Relaxed surfaces of TiSi2 (Fddd)

Miller indices refer to the conventional cell with roughly a = 4.8 Å, b = 8.2 Å, c = 8.5 Å. A slab's termination, or an adsorbate's site, needn't be the most stable one. Unless it was free, the lattice is the bulk crystal's, which may come from another functional.

A (111) slab (16 Si and 8 Ti atoms), relaxed in PBEsol:
24
Lattice="4.7315 0 0 -1.1965 4.7225 0 0 0 29.224" pbc="T T F"
Si 0.073 1.622 7.64
Si 2.335 4.391 8.303
Ti 2.386 1.924 8.612
Ti 0.014 3.867 9.381
Si 0.022 1.358 9.982
Si 2.376 3.264 10.748
Si 2.424 0.744 11.03
Si 0.063 2.724 12.005
Ti 0.019 0.181 12.298
Ti 2.416 2.094 13.21
Si 1.205 4.304 13.56
Si 0.032 1.498 14.464
Si 3.612 3.713 14.76
Si 2.439 0.907 15.664
Ti 1.228 3.117 16.015
Ti 0.089 0.308 16.926
Si 3.581 2.487 17.219
Si 1.22 4.467 18.194
Si 1.268 1.947 18.476
Si 3.622 3.854 19.242
Ti 3.63 1.345 19.843
Ti 1.258 3.288 20.612
Si 1.309 0.82 20.921
Si 3.571 3.59 21.584

A (001) slab (16 Si and 8 Ti atoms), relaxed in PBEsol:
24
Lattice="4.7315 0 0 -2.3386 4.1132 0 0 0 29.5791" pbc="T T F"
Ti 1.183 0 7.346
Si 3.538 1.446 7.361
Si 1.221 2.668 7.361
Ti 3.549 0 9.459
Si 1.167 1.379 9.486
Si -1.14 2.734 9.486
Si 0.022 0.664 11.614
Ti 2.379 2.057 11.609
Si 0.005 3.45 11.614
Si 2.39 0.674 13.729
Ti 0.014 2.057 13.729
Si 2.368 3.439 13.729
Si 3.538 1.383 15.85
Si 1.221 2.731 15.85
Ti 1.183 0 15.85
Ti 3.549 0 17.97
Si 1.174 1.393 17.965
Si -1.147 2.72 17.965
Si 0.029 0.678 20.093
Ti 2.379 2.057 20.12
Si -0.002 3.436 20.093
Si 2.39 0.611 22.218
Ti 0.014 2.057 22.233
Si 2.368 3.502 22.218

A (131) slab (20 Si and 10 Ti atoms), relaxed in PBEsol:
30
Lattice="4.8717 0 0 -1.3855 7.4515 0 0 0 24.4266" pbc="T T F"
Ti 0.084 1.106 7.428
Si 1.2 3.643 7.391
Si 2.348 6.051 7.434
Si -0.085 6.351 7.926
Si 2.511 1.546 7.985
Ti 3.662 3.897 7.976
Si 3.776 0.04 9.593
Si 0.088 2.591 9.686
Ti 1.208 5.062 9.675
Ti 1.335 0.442 10.183
Si 2.51 2.92 10.178
Si 3.648 5.423 10.235
Ti 3.771 1.58 11.921
Si 0.049 4.061 11.933
Si 1.215 6.56 11.944
Si 1.337 1.956 12.494
Ti 2.486 4.437 12.506
Si -1.215 6.908 12.482
Si 2.61 0.594 14.192
Si 3.747 3.096 14.249
Ti 0.051 5.575 14.243
Si 1.298 3.426 14.74
Ti 0.177 0.955 14.752
Si 2.481 5.977 14.834
Si 3.746 4.471 16.442
Ti 2.595 2.119 16.451
Si 0.085 7.117 16.501
Si 0.185 2.374 17.035
Ti 1.301 4.91 16.999
Si 2.524 7.417 16.993

A (010) slab (16 Si and 8 Ti atoms), relaxed in PBEsol:
24
Lattice="4.7587 0 0 -2.3793 4.2512 0 0 0 30.4256" pbc="T T F"
Si -1.785 3.188 7.533
Ti -0.595 1.063 8.097
Si 0.595 3.188 8.745
Si 1.785 1.063 9.213
Ti -1.785 3.188 10.163
Si -0.595 1.063 10.803
Si 0.595 3.188 11.423
Ti 1.785 1.063 12.098
Si -1.785 3.188 12.858
Si -0.595 1.063 13.489
Ti 0.595 3.188 14.2
Si 1.785 1.063 14.885
Si -1.785 3.188 15.54
Ti -0.595 1.063 16.225
Si 0.595 3.188 16.936
Si 1.785 1.063 17.568
Ti -1.785 3.188 18.327
Si -0.595 1.063 19.002
Si 0.595 3.188 19.622
Ti 1.785 1.063 20.263
Si -1.785 3.188 21.213
Si -0.595 1.063 21.68
Ti 0.595 3.188 22.328
Si 1.785 1.063 22.893
